Relaxed structures from a DFT study of interstitial S at the prismatic ⟨a⟩ edge dislocation in Ru (P63/mmc)

They can include metastable forms and reference structures, such as a clean host or a free molecule. Learned potentials proposed many of the starting structures, and made any amorphous part.

The defect in the dipole's cell (Ru648S), relaxed in PBEsol with the first 416 atoms held:
649
Lattice="36.5623 0 0 1.2785 27.9945 0 0 0 8.4954" pbc="T T T"
Ru 33.139 1.44 0.001
Ru 16.396 1.511 0.001
Ru 13.59 1.647 0.001
Ru 35.95 1.571 0.001
Ru 2.203 1.706 0.001
Ru 5.069 1.844 0.001
Ru 10.767 1.772 0.001
Ru 7.897 1.909 0.001
Ru 17.89 3.741 0.001
Ru 31.65 3.666 0.001
Ru 34.426 3.784 0.001
Ru 0.657 3.914 0.001
Ru 15.121 3.865 0.001
Ru 12.313 3.998 0.001
Ru 3.474 4.056 0.001
Ru 9.509 4.143 0.001
Ru 6.395 4.243 0.001
Ru 22.066 5.915 0.001
Ru 24.777 5.869 0.001
Ru 27.488 5.876 0.001
Ru 30.207 5.932 0.001
Ru 19.352 6 0.001
Ru 32.933 6.026 0.001
Ru 16.627 6.112 0.001
Ru 35.669 6.143 0.001
Ru 13.882 6.231 0.001
Ru 1.887 6.271 0.001
Ru 4.671 6.44 0
Ru 8.126 6.424 0.002
Ru 11.076 6.373 0.001
Ru 23.445 8.224 0.001
Ru 26.122 8.202 0.002
Ru 28.802 8.229 0.001
Ru 20.774 8.295 0.001
Ru 31.477 8.304 0.001
Ru 18.115 8.397 0.001
Ru 34.137 8.417 0.001
Ru 15.479 8.521 0.001
Ru 36.764 8.554 0.001
Ru 2.775 8.739 0.001
Ru 12.884 8.674 0.001
Ru 5.314 8.927 0
Ru 10.343 8.872 0.001
Ru 7.816 8.973 0
Ru 24.787 10.545 0.002
Ru 27.44 10.544 0.001
Ru 22.142 10.601 0.001
Ru 30.089 10.6 0.002
Ru 19.509 10.702 0.001
Ru 32.725 10.705 0.001
Ru 16.89 10.828 0.001
Ru 35.343 10.842 0.001
Ru 1.378 11.002 0.001
Ru 14.286 10.968 0.001
Ru 11.699 11.111 0
Ru 3.963 11.15 0
Ru 9.12 11.232 0
Ru 6.54 11.268 0
Ru 18.256 13.143 0.001
Ru 33.964 13.14 0.001
Ru 15.657 13.281 0.001
Ru 36.562 13.297 0.001
Ru 2.6 13.446 0.001
Ru 13.059 13.422 0.001
Ru 10.453 13.534 0
Ru 5.211 13.555 0
Ru 7.834 13.588 0
Ru 17.01 15.596 0.001
Ru 35.2 15.591 0.001
Ru 1.245 15.732 0.001
Ru 14.404 15.726 0.001
Ru 3.868 15.844 0.001
Ru 11.784 15.834 0.001
Ru 6.508 15.903 0
Ru 9.151 15.898 0
Ru 15.769 18.034 0.001
Ru 36.43 18.025 0.001
Ru 2.503 18.141 0.001
Ru 13.133 18.141 0.001
Ru 5.159 18.216 0.001
Ru 7.822 18.243 0
Ru 10.483 18.217 0.001
Ru 1.092 20.422 0.001
Ru 14.523 20.439 0.001
Ru 3.776 20.514 0.001
Ru 11.845 20.524 0.001
Ru 6.469 20.566 0.001
Ru 9.158 20.57 0.001
Ru 2.343 22.786 0.001
Ru 13.249 22.813 0.001
Ru 5.077 22.868 0.001
Ru 7.804 22.904 0.001
Ru 10.526 22.884 0.001
Ru 37.432 25.022 0.001
Ru 3.651 25.136 0.001
Ru 14.694 25.067 0.001
Ru 6.417 25.216 0.001
Ru 9.171 25.229 0.001
Ru 11.925 25.176 0.001
Ru 35.924 27.229 0.001
Ru 16.175 27.292 0.001
Ru 2.173 27.36 0.001
Ru 13.38 27.418 0.001
Ru 4.981 27.483 0.001
Ru 10.567 27.534 0.001
Ru 7.786 27.562 0.001
Ru 14.957 0.839 2.125
Ru 34.579 0.771 2.125
Ru 0.827 0.902 2.125
Ru 3.659 1.037 2.125
Ru 12.157 0.965 2.125
Ru 6.496 1.134 2.125
Ru 9.307 1.102 2.125
Ru 19.245 2.928 2.125
Ru 16.472 3.05 2.125
Ru 33.07 2.978 2.125
Ru 35.86 3.106 2.125
Ru 2.108 3.243 2.125
Ru 13.678 3.187 2.125
Ru 10.872 3.315 2.124
Ru 4.968 3.399 2.125
Ru 7.934 3.515 2.124
Ru 23.413 5.112 2.125
Ru 26.134 5.093 2.125
Ru 28.861 5.13 2.125
Ru 20.689 5.183 2.125
Ru 31.595 5.213 2.125
Ru 17.957 5.288 2.125
Ru 34.339 5.323 2.125
Ru 0.541 5.446 2.125
Ru 15.217 5.404 2.125
Ru 12.43 5.527 2.125
Ru 3.346 5.568 2.125
Ru 6.318 5.638 2.125
Ru 9.603 5.611 2.124
Ru 24.779 7.427 2.125
Ru 27.469 7.432 2.125
Ru 22.092 7.472 2.125
Ru 30.161 7.484 2.125
Ru 19.414 7.556 2.125
Ru 32.845 7.577 2.125
Ru 16.748 7.666 2.125
Ru 35.508 7.695 2.125
Ru 1.57 7.84 2.125
Ru 14.112 7.795 2.125
Ru 4.108 8.04 2.125
Ru 6.596 8.019 2.122
Ru 11.534 7.96 2.124
Ru 9.025 8.075 2.125
Ru 23.453 9.779 2.125
Ru 26.115 9.755 2.125
Ru 28.778 9.782 2.125
Ru 20.803 9.855 2.125
Ru 31.433 9.858 2.125
Ru 18.169 9.961 2.125
Ru 34.069 9.974 2.125
Ru 15.552 10.085 2.125
Ru 36.681 10.11 2.125
Ru 12.957 10.219 2.124
Ru 2.706 10.267 2.124
Ru 5.28 10.43 2.124
Ru 10.38 10.374 2.124
Ru 7.823 10.495 2.124
Ru 19.533 12.269 2.125
Ru 32.691 12.267 2.125
Ru 16.926 12.399 2.125
Ru 35.298 12.409 2.125
Ru 14.328 12.541 2.125
Ru 1.331 12.571 2.125
Ru 3.927 12.704 2.124
Ru 11.735 12.678 2.124
Ru 6.529 12.803 2.124
Ru 9.135 12.777 2.124
Ru 15.679 14.852 2.125
Ru 36.534 14.86 2.125
Ru 2.579 14.997 2.124
Ru 13.073 14.981 2.124
Ru 5.198 15.096 2.124
Ru 7.83 15.126 2.124
Ru 10.457 15.081 2.124
Ru 1.212 17.295 2.125
Ru 14.427 17.294 2.125
Ru 3.847 17.399 2.124
Ru 11.796 17.395 2.124
Ru 6.497 17.454 2.124
Ru 9.149 17.451 2.124
Ru 2.46 19.695 2.125
Ru 13.163 19.7 2.124
Ru 5.136 19.769 2.124
Ru 7.815 19.795 2.124
Ru 10.493 19.772 2.124
Ru 1.005 21.973 2.125
Ru 14.585 21.995 2.125
Ru 3.73 22.066 2.125
Ru 6.45 22.121 2.124
Ru 9.16 22.127 2.124
Ru 11.872 22.081 2.124
Ru 2.289 24.333 2.125
Ru 5.052 24.422 2.124
Ru 10.537 24.442 2.125
Ru 13.284 24.367 2.125
Ru 7.796 24.463 2.124
Ru 14.748 26.611 2.125
Ru 37.363 26.559 2.125
Ru 3.606 26.682 2.125
Ru 11.949 26.733 2.125
Ru 6.4 26.777 2.125
Ru 9.174 26.795 2.124
Ru 33.139 1.44 4.249
Ru 16.396 1.511 4.249
Ru 13.59 1.647 4.249
Ru 35.95 1.571 4.249
Ru 2.203 1.706 4.249
Ru 5.069 1.844 4.248
Ru 10.767 1.772 4.249
Ru 7.897 1.909 4.248
Ru 17.89 3.741 4.249
Ru 31.65 3.666 4.249
Ru 34.426 3.784 4.249
Ru 0.657 3.914 4.249
Ru 15.121 3.864 4.249
Ru 12.313 3.998 4.249
Ru 3.474 4.056 4.248
Ru 9.509 4.143 4.249
Ru 6.395 4.243 4.249
Ru 22.066 5.915 4.249
Ru 24.777 5.869 4.249
Ru 27.488 5.876 4.249
Ru 30.207 5.932 4.249
Ru 19.352 6 4.249
Ru 32.933 6.026 4.249
Ru 16.627 6.112 4.249
Ru 35.669 6.143 4.249
Ru 13.882 6.231 4.248
Ru 1.887 6.271 4.248
Ru 4.671 6.439 4.248
Ru 8.126 6.424 4.25
Ru 11.076 6.373 4.249
Ru 23.445 8.224 4.249
Ru 26.122 8.202 4.249
Ru 28.802 8.229 4.249
Ru 20.774 8.295 4.249
Ru 31.477 8.304 4.249
Ru 18.115 8.397 4.249
Ru 34.137 8.417 4.249
Ru 15.479 8.521 4.249
Ru 36.764 8.554 4.249
Ru 2.775 8.739 4.248
Ru 12.884 8.674 4.248
Ru 5.314 8.927 4.248
Ru 10.343 8.872 4.249
Ru 7.816 8.973 4.247
Ru 24.787 10.545 4.249
Ru 27.44 10.544 4.249
Ru 22.142 10.601 4.249
Ru 30.089 10.6 4.249
Ru 19.509 10.702 4.249
Ru 32.725 10.705 4.249
Ru 16.89 10.828 4.249
Ru 35.343 10.842 4.249
Ru 1.378 11.002 4.248
Ru 14.286 10.968 4.249
Ru 11.699 11.111 4.248
Ru 3.963 11.15 4.248
Ru 9.12 11.232 4.248
Ru 6.54 11.268 4.248
Ru 18.256 13.143 4.249
Ru 33.964 13.14 4.249
Ru 15.657 13.281 4.249
Ru 36.562 13.297 4.249
Ru 2.6 13.446 4.248
Ru 13.059 13.422 4.248
Ru 10.453 13.534 4.248
Ru 5.211 13.555 4.248
Ru 7.834 13.588 4.248
Ru 17.01 15.596 4.249
Ru 35.2 15.591 4.249
Ru 1.245 15.732 4.248
Ru 14.404 15.726 4.248
Ru 3.868 15.844 4.248
Ru 11.784 15.834 4.248
Ru 6.508 15.903 4.248
Ru 9.151 15.898 4.248
Ru 15.769 18.034 4.249
Ru 36.43 18.025 4.249
Ru 2.503 18.141 4.248
Ru 13.133 18.141 4.248
Ru 5.159 18.216 4.248
Ru 7.822 18.243 4.248
Ru 10.483 18.217 4.248
Ru 1.092 20.422 4.249
Ru 14.523 20.439 4.248
Ru 3.776 20.514 4.248
Ru 11.845 20.524 4.248
Ru 6.469 20.566 4.248
Ru 9.158 20.57 4.248
Ru 2.343 22.786 4.249
Ru 13.249 22.813 4.248
Ru 5.077 22.868 4.248
Ru 7.804 22.904 4.248
Ru 10.526 22.884 4.248
Ru 37.432 25.022 4.249
Ru 3.651 25.136 4.249
Ru 14.694 25.067 4.249
Ru 6.417 25.216 4.248
Ru 9.171 25.229 4.248
Ru 11.925 25.176 4.248
Ru 35.924 27.229 4.249
Ru 16.175 27.292 4.249
Ru 2.173 27.36 4.249
Ru 13.38 27.418 4.249
Ru 4.981 27.483 4.249
Ru 10.567 27.534 4.248
Ru 7.786 27.562 4.248
Ru 14.957 0.839 6.372
Ru 34.579 0.771 6.373
Ru 0.827 0.902 6.372
Ru 3.659 1.037 6.372
Ru 12.157 0.965 6.373
Ru 6.496 1.134 6.372
Ru 9.307 1.102 6.372
Ru 19.245 2.928 6.373
Ru 16.472 3.05 6.373
Ru 33.07 2.978 6.373
Ru 35.86 3.106 6.372
Ru 2.108 3.243 6.372
Ru 13.678 3.187 6.373
Ru 10.872 3.315 6.372
Ru 4.968 3.399 6.372
Ru 7.934 3.515 6.372
Ru 23.413 5.112 6.373
Ru 26.134 5.093 6.373
Ru 28.861 5.13 6.373
Ru 20.689 5.183 6.373
Ru 31.595 5.213 6.373
Ru 17.957 5.288 6.373
Ru 34.339 5.323 6.372
Ru 0.541 5.446 6.372
Ru 15.217 5.404 6.373
Ru 12.43 5.527 6.373
Ru 3.346 5.568 6.373
Ru 6.318 5.638 6.373
Ru 9.602 5.611 6.372
Ru 24.779 7.427 6.373
Ru 27.469 7.432 6.373
Ru 22.092 7.472 6.373
Ru 30.161 7.484 6.373
Ru 19.414 7.556 6.373
Ru 32.845 7.577 6.372
Ru 16.748 7.666 6.373
Ru 35.508 7.695 6.373
Ru 1.57 7.84 6.373
Ru 14.112 7.795 6.372
Ru 4.108 8.04 6.372
Ru 6.596 8.019 6.37
Ru 11.534 7.96 6.372
Ru 9.025 8.075 6.372
Ru 23.453 9.779 6.373
Ru 26.115 9.755 6.373
Ru 28.778 9.782 6.373
Ru 20.803 9.855 6.373
Ru 31.433 9.858 6.373
Ru 18.169 9.961 6.373
Ru 34.069 9.974 6.373
Ru 15.552 10.085 6.372
Ru 36.681 10.11 6.372
Ru 12.957 10.219 6.372
Ru 2.706 10.267 6.372
Ru 5.28 10.43 6.371
Ru 10.38 10.374 6.372
Ru 7.823 10.495 6.371
Ru 19.533 12.269 6.373
Ru 32.691 12.267 6.373
Ru 16.926 12.399 6.372
Ru 35.298 12.409 6.372
Ru 14.328 12.541 6.372
Ru 1.331 12.571 6.372
Ru 3.927 12.704 6.372
Ru 11.735 12.678 6.372
Ru 6.529 12.803 6.371
Ru 9.135 12.777 6.371
Ru 15.679 14.852 6.372
Ru 36.534 14.86 6.372
Ru 2.579 14.997 6.372
Ru 13.073 14.981 6.372
Ru 5.198 15.096 6.371
Ru 7.83 15.126 6.372
Ru 10.457 15.081 6.371
Ru 1.212 17.295 6.372
Ru 14.427 17.294 6.372
Ru 3.847 17.399 6.372
Ru 11.796 17.395 6.372
Ru 6.497 17.454 6.372
Ru 9.149 17.451 6.372
Ru 2.46 19.695 6.372
Ru 13.163 19.7 6.372
Ru 5.136 19.769 6.372
Ru 7.815 19.795 6.372
Ru 10.493 19.772 6.372
Ru 1.005 21.973 6.372
Ru 14.585 21.995 6.372
Ru 3.73 22.066 6.372
Ru 6.45 22.121 6.372
Ru 9.16 22.127 6.372
Ru 11.872 22.081 6.372
Ru 2.289 24.333 6.372
Ru 5.052 24.422 6.372
Ru 10.537 24.442 6.372
Ru 13.284 24.367 6.372
Ru 7.796 24.463 6.372
Ru 14.748 26.611 6.372
Ru 37.363 26.559 6.372
Ru 3.606 26.682 6.372
Ru 11.949 26.733 6.372
Ru 6.4 26.777 6.372
Ru 9.174 26.795 6.372
Ru 22 1.241 0.002
Ru 24.769 1.178 0.003
Ru 27.54 1.209 0.001
Ru 30.345 1.328 0.001
Ru 19.186 1.388 0.001
Ru 23.404 3.543 0.002
Ru 26.14 3.524 0.002
Ru 20.661 3.622 0.001
Ru 28.883 3.573 0.001
Ru 23.479 12.915 0.002
Ru 26.107 12.872 0.002
Ru 28.737 12.908 0.001
Ru 20.862 13.01 0.001
Ru 31.356 13.004 0
Ru 24.796 15.215 0.001
Ru 27.407 15.203 -0.001
Ru 22.195 15.311 0.002
Ru 30.01 15.296 0.001
Ru 19.605 15.447 0.002
Ru 32.602 15.433 0.001
Ru 31.232 17.738 0
Ru 20.963 17.767 0.002
Ru 18.374 17.902 0.003
Ru 33.819 17.884 0.001
Ru 19.796 20.198 0.003
Ru 17.173 20.325 0.001
Ru 35.002 20.3 0.001
Ru 30.745 22.427 0
Ru 21.393 22.456 0.009
Ru 18.677 22.592 0.002
Ru 33.464 22.557 -0.001
Ru 15.964 22.709 0.001
Ru 36.184 22.677 0.001
Ru 26.073 24.396 0.007
Ru 29.078 24.646 0.001
Ru 22.999 24.697 0.004
Ru 20.228 24.819 -0.001
Ru 34.673 24.903 0.002
Ru 17.445 24.95 0.003
Ru 24.66 26.824 0.004
Ru 27.437 26.811 0
Ru 30.321 26.98 0.002
Ru 33.134 27.11 0.001
Ru 18.968 27.163 0.003
Ru 24.871 19.879 0.09
Ru 27.336 19.868 0.053
Ru 28.009 22.292 0.089
Ru 24.1 22.37 0.103
Ru 23.386 0.426 2.127
Ru 26.151 0.407 2.126
Ru 28.977 0.528 2.124
Ru 20.55 0.581 2.125
Ru 31.773 0.648 2.125
Ru 17.761 0.708 2.125
Ru 22.022 2.805 2.126
Ru 24.769 2.752 2.126
Ru 27.518 2.772 2.126
Ru 30.29 2.869 2.125
Ru 24.786 12.098 2.126
Ru 27.43 12.096 2.125
Ru 22.152 12.16 2.125
Ru 30.067 12.157 2.125
Ru 26.101 14.412 2.125
Ru 28.726 14.448 2.125
Ru 23.478 14.457 2.126
Ru 20.872 14.565 2.126
Ru 31.336 14.554 2.125
Ru 18.276 14.71 2.125
Ru 33.934 14.705 2.125
Ru 27.391 16.733 2.127
Ru 24.804 16.756 2.128
Ru 22.221 16.872 2.125
Ru 29.972 16.854 2.123
Ru 19.636 17.015 2.126
Ru 32.561 16.994 2.124
Ru 17.039 17.162 2.126
Ru 35.159 17.154 2.125
Ru 26.116 18.997 2.132
Ru 23.552 19.101 2.128
Ru 28.638 19.073 2.124
Ru 21.03 19.323 2.125
Ru 31.16 19.289 2.121
Ru 33.741 19.443 2.125
Ru 18.439 19.466 2.126
Ru 15.814 19.594 2.125
Ru 36.366 19.578 2.125
Ru 29.525 21.512 2.132
Ru 22.673 21.574 2.136
Ru 32.153 21.731 2.123
Ru 19.983 21.759 2.125
Ru 17.276 21.88 2.125
Ru 34.876 21.851 2.124
Ru 27.718 23.787 2.126
Ru 24.355 23.895 2.128
Ru 21.571 24 2.125
Ru 30.531 23.96 2.119
Ru 18.789 24.138 2.127
Ru 33.33 24.096 2.126
Ru 36.092 24.216 2.124
Ru 16.035 24.255 2.125
Ru 26.068 25.989 2.139
Ru 23.134 26.227 2.129
Ru 28.916 26.162 2.125
Ru 31.774 26.307 2.124
Ru 20.332 26.356 2.126
Ru 34.57 26.438 2.124
Ru 17.53 26.489 2.125
Ru 25.713 21.561 2.227
Ru 27.992 22.305 4.136
Ru 27.54 1.206 4.25
Ru 30.346 1.329 4.249
Ru 23.404 3.543 4.25
Ru 26.14 3.525 4.25
Ru 20.66 3.622 4.249
Ru 28.883 3.574 4.249
Ru 26.106 12.872 4.25
Ru 31.355 13.005 4.25
Ru 22.194 15.311 4.25
Ru 30.009 15.298 4.249
Ru 19.605 15.447 4.249
Ru 32.602 15.432 4.248
Ru 31.231 17.738 4.247
Ru 18.375 17.901 4.25
Ru 33.819 17.884 4.247
Ru 24.87 19.89 4.182
Ru 27.316 19.92 4.201
Ru 19.798 20.198 4.249
Ru 17.173 20.326 4.25
Ru 35.002 20.301 4.248
Ru 24.095 22.365 4.157
Ru 30.736 22.429 4.247
Ru 21.396 22.458 4.25
Ru 33.463 22.557 4.248
Ru 15.965 22.71 4.249
Ru 36.183 22.678 4.249
Ru 29.102 24.647 4.243
Ru 22.98 24.695 4.248
Ru 31.881 24.775 4.248
Ru 34.674 24.904 4.248
Ru 17.444 24.951 4.248
Ru 24.65 26.827 4.248
Ru 30.322 26.983 4.247
Ru 33.134 27.109 4.249
Ru 18.967 27.163 4.249
Ru 22.001 1.238 4.251
Ru 24.769 1.176 4.25
Ru 19.186 1.389 4.25
Ru 23.479 12.913 4.25
Ru 28.737 12.907 4.25
Ru 20.863 13.01 4.25
Ru 24.796 15.216 4.252
Ru 27.405 15.204 4.252
Ru 26.097 17.505 4.258
Ru 23.537 17.603 4.255
Ru 28.652 17.583 4.251
Ru 20.963 17.766 4.25
Ru 22.372 20.027 4.258
Ru 29.822 19.978 4.258
Ru 32.378 20.168 4.25
Ru 18.676 22.591 4.25
Ru 26.067 24.327 4.302
Ru 20.231 24.818 4.252
Ru 27.445 26.811 4.252
Ru 21.76 27.039 4.254
Ru 26.041 21.772 5.559
Ru 26.087 19.115 6.337
Ru 24.32 23.806 6.349
Ru 27.79 23.753 6.342
Ru 23.386 0.419 6.374
Ru 26.152 0.403 6.373
Ru 28.976 0.525 6.373
Ru 20.556 0.576 6.374
Ru 31.774 0.648 6.372
Ru 17.761 0.706 6.373
Ru 22.023 2.804 6.373
Ru 24.769 2.75 6.373
Ru 27.518 2.772 6.372
Ru 30.289 2.869 6.372
Ru 24.787 12.1 6.373
Ru 27.429 12.099 6.373
Ru 22.153 12.161 6.373
Ru 30.066 12.158 6.372
Ru 26.1 14.414 6.375
Ru 23.481 14.463 6.373
Ru 28.723 14.455 6.372
Ru 20.874 14.569 6.374
Ru 31.334 14.558 6.372
Ru 18.277 14.711 6.373
Ru 33.934 14.705 6.372
Ru 24.805 16.77 6.376
Ru 27.384 16.757 6.374
Ru 22.224 16.883 6.375
Ru 29.967 16.862 6.373
Ru 19.637 17.016 6.374
Ru 32.559 16.997 6.372
Ru 17.04 17.163 6.373
Ru 35.157 17.154 6.372
Ru 23.577 19.126 6.377
Ru 28.601 19.099 6.367
Ru 21.03 19.318 6.375
Ru 31.156 19.281 6.371
Ru 33.74 19.443 6.371
Ru 18.441 19.467 6.373
Ru 15.814 19.594 6.373
Ru 36.366 19.577 6.372
Ru 29.479 21.543 6.358
Ru 22.667 21.581 6.365
Ru 32.147 21.731 6.371
Ru 19.997 21.76 6.374
Ru 17.279 21.879 6.374
Ru 34.872 21.852 6.372
Ru 21.582 23.996 6.38
Ru 30.525 23.963 6.377
Ru 18.784 24.135 6.373
Ru 33.335 24.095 6.371
Ru 36.09 24.216 6.372
Ru 16.038 24.255 6.373
Ru 26.056 25.996 6.37
Ru 23.162 26.194 6.376
Ru 28.918 26.153 6.374
Ru 31.776 26.308 6.373
Ru 20.324 26.355 6.375
Ru 34.569 26.437 6.372
Ru 17.533 26.489 6.373
S 26.041 21.767 7.743
Ru 26.096 17.52 8.485
Ru 23.536 17.602 8.494
Ru 28.656 17.586 8.491
Ru 22.376 20.039 8.486
Ru 29.82 19.997 8.476
Ru 32.384 20.168 8.491
Ru 31.887 24.776 8.494
Ru 21.761 27.037 8.494
